Relaxed structures from a DFT study of one Li atom on free-standing monolayer h-BN with a four-atom hole (one B and its three neighbours)

They can include metastable forms and reference structures, such as a clean host or a free molecule. Learned potentials proposed many of the starting structures, and made any amorphous part.

A slab (B35LiN33, net moment 1 μB), relaxed in r2SCAN+rVV10:
69
Lattice="14.9964 0 0 -7.4982 12.9873 0 0 0 14" pbc="T T F"
B 7.497 0.001 7.016
Li -0.001 0.103 6.983
N 2.269 1.304 7.015
N 12.725 1.304 7.015
N 4.924 1.427 7.016
N 7.497 1.443 7.016
N 10.07 1.427 7.015
B -0.943 2.142 7.015
B 0.94 2.142 7.015
B 3.607 2.089 7.015
B 11.387 2.089 7.015
B 6.212 2.151 7.016
B 8.782 2.151 7.016
N -1.207 3.596 7.015
N 1.205 3.596 7.015
N 3.695 3.552 7.015
N 6.232 3.595 7.016
N 8.762 3.595 7.016
N 11.299 3.552 7.015
B -2.456 4.297 7.015
B 2.454 4.297 7.015
B 4.962 4.298 7.015
B 7.497 4.32 7.016
B 10.032 4.298 7.016
B -0.001 4.362 7.015
N -2.494 5.761 7.016
N -0.001 5.8 7.015
N 2.492 5.761 7.015
N 4.995 5.765 7.015
N 7.497 5.779 7.016
N 9.999 5.765 7.016
B -3.744 6.488 7.016
B -1.252 6.499 7.016
B 1.25 6.499 7.015
B 3.742 6.488 7.015
B 6.25 6.511 7.015
B 8.744 6.511 7.016
N -3.762 7.945 7.017
N -1.255 7.946 7.016
N 1.253 7.946 7.015
N 3.759 7.945 7.014
N 6.267 7.991 7.015
N 8.727 7.991 7.016
B -5.01 8.684 7.016
B -2.504 8.658 7.017
B -0.001 8.664 7.016
B 2.501 8.658 7.015
B 5.007 8.684 7.015
B 7.497 8.776 7.015
N -5.012 10.138 7.016
N -2.499 10.102 7.017
N -0.001 10.11 7.016
N 2.496 10.102 7.015
N 5.009 10.138 7.015
N 7.497 10.335 7.014
B -3.737 10.817 7.017
B -1.251 10.83 7.016
B 1.248 10.83 7.015
B 3.734 10.817 7.015
B -6.163 11.006 7.015
B 6.16 11.005 7.014
N -3.784 12.25 7.017
N 3.781 12.25 7.015
N -1.263 12.272 7.016
N 1.261 12.272 7.016
B -5.107 12.833 7.016
B 5.105 12.833 7.015
B -2.533 12.981 7.016
B 2.531 12.981 7.016
